Relaxed structures: P4/nmm BiOCl(001) on Fddd Ag2SO4(011)

6 cells of BiOCl(001) on 2 of Ag2SO4(011), with [100] along [01-1]; the film is strained by +4.0% and −1.1% in the plane and −1.7% along its normal. The learned potential PET-MAD placed the film on the substrate, for up to three pairs of terminations. DFT then relaxed up to 6 Å on each side of the interface, with the rest of the substrate held and the rest of the film rigid, and the same atoms of each slab alone.

The interface (40 Ag, 36 Bi, 36 Cl, 116 O and 20 S atoms), relaxed in r2SCAN+rVV10:
248
Lattice="0 8.098 0 -11.5486 0 0 0 0 53.76" pbc="T T F"
O -8.038 0.457 6.908
O -2.264 0.457 6.908
O -7.869 4.506 6.906
O -2.095 4.506 6.906
Ag -10.009 1.268 7.277
Ag -4.235 1.268 7.277
Ag -5.894 5.317 7.272
Ag -0.12 5.317 7.272
O -6.279 1.856 7.849
O -0.504 1.856 7.849
O -9.626 5.903 7.856
O -3.852 5.903 7.856
S -7.133 0.644 8.051
S -1.358 0.644 8.051
S -8.768 4.694 8.054
S -2.994 4.694 8.054
O -9.652 3.509 8.21
O -3.878 3.509 8.21
O -6.248 7.558 8.202
O -0.473 7.558 8.202
O -7.908 0.815 9.322
O -2.134 0.815 9.322
O -7.986 4.867 9.32
O -2.212 4.867 9.32
Ag -5.946 3.493 9.576
Ag -0.172 3.493 9.576
Ag -9.954 7.54 9.577
Ag -4.18 7.54 9.577
Ag -8.703 2.67 10.574
Ag -2.929 2.67 10.574
Ag -7.184 6.719 10.573
Ag -1.409 6.719 10.573
O -10.698 1.332 10.868
O -4.924 1.332 10.868
O -10.955 5.382 10.869
O -5.181 5.382 10.869
O -6.618 2.666 11.944
O -0.844 2.666 11.944
O -9.261 6.715 11.944
O -3.487 6.715 11.944
S -5.774 1.453 12.082
S 0 1.453 12.082
S -10.105 5.502 12.082
S -4.331 5.502 12.082
O -6.618 0.24 12.22
O -0.844 0.24 12.22
O -9.261 4.29 12.22
O -3.487 4.29 12.22
O -10.704 1.578 13.296
O -4.93 1.578 13.296
O -10.949 5.627 13.296
O -5.175 5.627 13.296
Ag -8.662 0.299 13.516
Ag -2.887 0.299 13.516
Ag -7.218 4.348 13.516
Ag -1.444 4.348 13.516
Ag -10.105 3.473 14.604
Ag -4.331 3.473 14.604
Ag -5.774 7.522 14.604
Ag 0 7.522 14.604
O -8.062 2.194 14.824
O -2.288 2.194 14.824
O -7.817 6.243 14.824
O -2.043 6.243 14.824
O -6.374 3.531 15.9
O -0.6 3.531 15.9
O -9.505 7.58 15.9
O -3.731 7.58 15.9
S -7.218 2.318 16.038
S -1.444 2.318 16.038
S -8.662 6.367 16.038
S -2.887 6.367 16.038
O -6.374 1.106 16.176
O -0.6 1.106 16.176
O -9.505 5.155 16.176
O -3.731 5.155 16.176
O -8.062 2.443 17.252
O -2.288 2.443 17.252
O -7.817 6.492 17.252
O -2.043 6.492 17.252
Ag -10.105 1.164 17.472
Ag -4.331 1.164 17.472
Ag -5.774 5.213 17.472
Ag 0 5.213 17.472
Ag -7.218 0.289 18.559
Ag -1.444 0.289 18.559
Ag -8.662 4.338 18.559
Ag -2.887 4.338 18.559
O -10.704 3.059 18.779
O -4.93 3.059 18.779
O -10.949 7.108 18.779
O -5.175 7.108 18.779
O -9.261 0.347 19.855
O -3.487 0.347 19.855
O -6.618 4.396 19.855
O -0.844 4.396 19.855
S -5.774 3.184 19.993
S 0 3.184 19.993
S -10.105 7.233 19.993
S -4.331 7.233 19.993
O -6.618 1.971 20.131
O -0.844 1.971 20.131
O -9.261 6.02 20.131
O -3.487 6.02 20.131
O -10.695 3.303 21.209
O -4.929 3.309 21.21
O -10.95 7.357 21.21
O -5.183 7.351 21.209
Ag -2.899 2.025 21.41
Ag -1.433 6.078 21.411
Ag -8.655 2.012 21.483
Ag -7.226 6.069 21.48
Ag -5.812 1.177 22.496
Ag -10.034 5.226 22.495
Ag -4.223 5.208 22.547
Ag -0.059 1.168 22.553
O -2.197 3.889 22.677
O -2.091 7.957 22.679
O -8.009 3.901 22.833
O -7.851 7.966 22.832
O -3.722 1.252 23.789
O -6.272 5.272 23.814
O -0.578 5.303 23.777
S -2.869 0.036 23.94
O -9.579 1.225 23.852
S -1.425 4.084 23.939
S -8.739 0.012 24.031
S -7.108 4.059 24.02
O -6.232 2.862 24.114
O -9.614 6.911 24.118
O -3.754 6.952 24.147
O -0.536 2.909 24.162
Ag -10.012 3.464 24.841
Ag -5.83 7.496 24.828
O -1.964 0.22 25.084
O -2.334 4.276 25.079
Ag -4.215 3.113 25.206
Ag -0.08 7.152 25.209
O -7.915 0.142 25.256
O -7.92 4.205 25.252
Cl -9.886 2.139 27.233
Cl -5.877 2.129 27.181
Cl -9.924 6.177 27.184
Cl -5.91 6.185 27.228
Cl -2.132 2.175 27.341
Cl -2.109 6.219 27.342
Bi -7.906 0.138 28.495
Bi -7.891 4.188 28.495
Bi -4.022 0.147 28.587
Bi -0.23 0.144 28.596
Bi -4.016 4.192 28.593
Bi -0.225 4.196 28.589
O -7.891 2.158 29.699
O -7.903 6.208 29.699
O -9.801 0.136 29.788
O -5.993 0.138 29.786
O -4.053 2.162 29.799
O -0.195 2.164 29.802
O -9.801 4.187 29.789
O -5.993 4.185 29.787
O -4.05 6.214 29.799
O -0.193 6.211 29.802
O -2.126 0.144 29.864
O -2.122 4.193 29.865
Bi -9.803 2.168 30.998
Bi -5.991 2.162 31
Bi -9.804 6.21 31.002
Bi -5.99 6.217 30.996
Bi -2.122 2.165 31.072
Bi -2.124 6.215 31.072
Cl -7.897 0.14 32.34
Cl -4.048 0.14 32.34
Cl -0.198 0.14 32.34
Cl -7.897 4.189 32.34
Cl -4.048 4.189 32.34
Cl -0.198 4.189 32.34
Cl -9.822 2.164 34.471
Cl -5.973 2.164 34.471
Cl -2.123 2.164 34.471
Cl -9.822 6.213 34.471
Cl -5.973 6.213 34.471
Cl -2.123 6.213 34.471
Bi -7.897 0.14 35.78
Bi -4.047 0.14 35.78
Bi -0.197 0.14 35.78
Bi -7.897 4.189 35.78
Bi -4.047 4.189 35.78
Bi -0.197 4.189 35.78
O -9.822 0.14 37.04
O -5.972 0.14 37.04
O -2.123 0.14 37.04
O -7.897 2.163 36.999
O -4.047 2.163 36.999
O -0.197 2.163 36.999
O -9.822 4.189 37.04
O -5.972 4.189 37.04
O -2.123 4.189 37.04
O -7.897 6.212 36.999
O -4.047 6.212 36.999
O -0.197 6.212 36.999
Bi -9.822 2.164 38.258
Bi -5.972 2.164 38.258
Bi -2.123 2.164 38.258
Bi -9.822 6.213 38.258
Bi -5.972 6.213 38.258
Bi -2.123 6.213 38.258
Cl -7.897 0.14 39.566
Cl -4.048 0.14 39.566
Cl -0.198 0.14 39.566
Cl -7.897 4.189 39.566
Cl -4.048 4.189 39.566
Cl -0.198 4.189 39.566
Cl -9.822 2.164 41.697
Cl -5.973 2.164 41.697
Cl -2.123 2.164 41.697
Cl -9.822 6.213 41.697
Cl -5.973 6.213 41.697
Cl -2.123 6.213 41.697
Bi -7.9 0.146 43.012
Bi -4.05 0.146 43.012
Bi -0.201 0.146 43.012
Bi -7.9 4.195 43.012
Bi -4.05 4.195 43.012
Bi -0.201 4.195 43.012
O -7.899 2.167 44.218
O -4.049 2.167 44.218
O -0.2 2.167 44.218
O -7.899 6.216 44.218
O -4.049 6.216 44.218
O -0.2 6.216 44.218
O -9.824 0.145 44.264
O -5.975 0.145 44.264
O -2.125 0.145 44.264
O -9.824 4.194 44.264
O -5.975 4.194 44.264
O -2.125 4.194 44.264
Bi -9.828 2.16 45.474
Bi -5.978 2.16 45.474
Bi -2.128 2.16 45.474
Bi -9.828 6.209 45.474
Bi -5.978 6.209 45.474
Bi -2.128 6.209 45.474
Cl -7.898 0.149 46.826
Cl -4.049 0.149 46.826
Cl -0.199 0.149 46.826
Cl -7.898 4.199 46.826
Cl -4.049 4.199 46.826
Cl -0.199 4.199 46.826

The strained slab of P4/nmm BiOCl(001) alone (36 Bi, 36 Cl and 36 O atoms), relaxed in r2SCAN+rVV10:
108
Lattice="0 8.098 0 -11.5486 0 0 0 0 33.6" pbc="T T F"
Cl -9.818 2.181 6.994
Cl -5.969 2.178 6.994
Cl -2.121 2.18 6.994
Cl -9.818 6.228 6.996
Cl -5.97 6.229 6.992
Cl -2.12 6.23 6.996
Bi -7.899 0.13 8.346
Bi -4.05 0.129 8.347
Bi -0.198 0.13 8.345
Bi -7.897 4.179 8.346
Bi -4.049 4.179 8.346
Bi -0.199 4.178 8.346
O -9.819 0.142 9.601
O -5.971 0.142 9.601
O -2.121 0.141 9.601
O -7.895 2.17 9.554
O -4.046 2.171 9.556
O -0.195 2.17 9.557
O -9.818 4.192 9.601
O -5.968 4.19 9.601
O -2.121 4.191 9.601
O -7.894 6.219 9.556
O -4.046 6.219 9.557
O -0.195 6.22 9.555
Bi -9.82 2.169 10.806
Bi -5.971 2.169 10.807
Bi -2.121 2.169 10.807
Bi -9.819 6.219 10.807
Bi -5.971 6.218 10.808
Bi -2.121 6.218 10.808
Cl -7.894 0.14 12.122
Cl -4.044 0.14 12.122
Cl -0.194 0.14 12.122
Cl -7.894 4.189 12.122
Cl -4.044 4.189 12.122
Cl -0.194 4.189 12.122
Cl -9.818 2.163 14.253
Cl -5.969 2.163 14.253
Cl -2.119 2.163 14.253
Cl -9.818 6.212 14.253
Cl -5.969 6.212 14.253
Cl -2.119 6.212 14.253
Bi -7.893 0.14 15.562
Bi -4.043 0.14 15.562
Bi -0.194 0.14 15.562
Bi -7.893 4.189 15.562
Bi -4.043 4.189 15.562
Bi -0.194 4.189 15.562
O -9.818 0.139 16.822
O -5.969 0.139 16.822
O -2.119 0.139 16.822
O -7.893 2.163 16.78
O -4.043 2.163 16.78
O -0.194 2.163 16.78
O -9.818 4.188 16.822
O -5.969 4.188 16.822
O -2.119 4.188 16.822
O -7.893 6.212 16.78
O -4.043 6.212 16.78
O -0.194 6.212 16.78
Bi -9.818 2.164 18.04
Bi -5.968 2.164 18.04
Bi -2.119 2.164 18.04
Bi -9.818 6.213 18.04
Bi -5.968 6.213 18.04
Bi -2.119 6.213 18.04
Cl -7.894 0.14 19.348
Cl -4.044 0.14 19.348
Cl -0.194 0.14 19.348
Cl -7.894 4.189 19.348
Cl -4.044 4.189 19.348
Cl -0.194 4.189 19.348
Cl -9.818 2.163 21.479
Cl -5.969 2.163 21.479
Cl -2.119 2.163 21.479
Cl -9.818 6.212 21.479
Cl -5.969 6.212 21.479
Cl -2.119 6.212 21.479
Bi -7.896 0.145 22.794
Bi -4.047 0.145 22.794
Bi -0.197 0.145 22.794
Bi -7.896 4.194 22.794
Bi -4.047 4.194 22.794
Bi -0.197 4.194 22.794
O -9.82 0.145 24.046
O -5.971 0.145 24.046
O -2.121 0.145 24.046
O -7.895 2.167 24
O -4.046 2.167 24
O -0.196 2.167 24
O -9.82 4.194 24.046
O -5.971 4.194 24.046
O -2.121 4.194 24.046
O -7.895 6.215 24
O -4.046 6.215 24
O -0.196 6.215 24
Bi -9.824 2.16 25.256
Bi -5.974 2.16 25.256
Bi -2.125 2.16 25.256
Bi -9.824 6.209 25.256
Bi -5.974 6.209 25.256
Bi -2.125 6.209 25.256
Cl -7.895 0.149 26.608
Cl -4.045 0.149 26.608
Cl -0.196 0.149 26.608
Cl -7.895 4.198 26.608
Cl -4.045 4.198 26.608
Cl -0.196 4.198 26.608
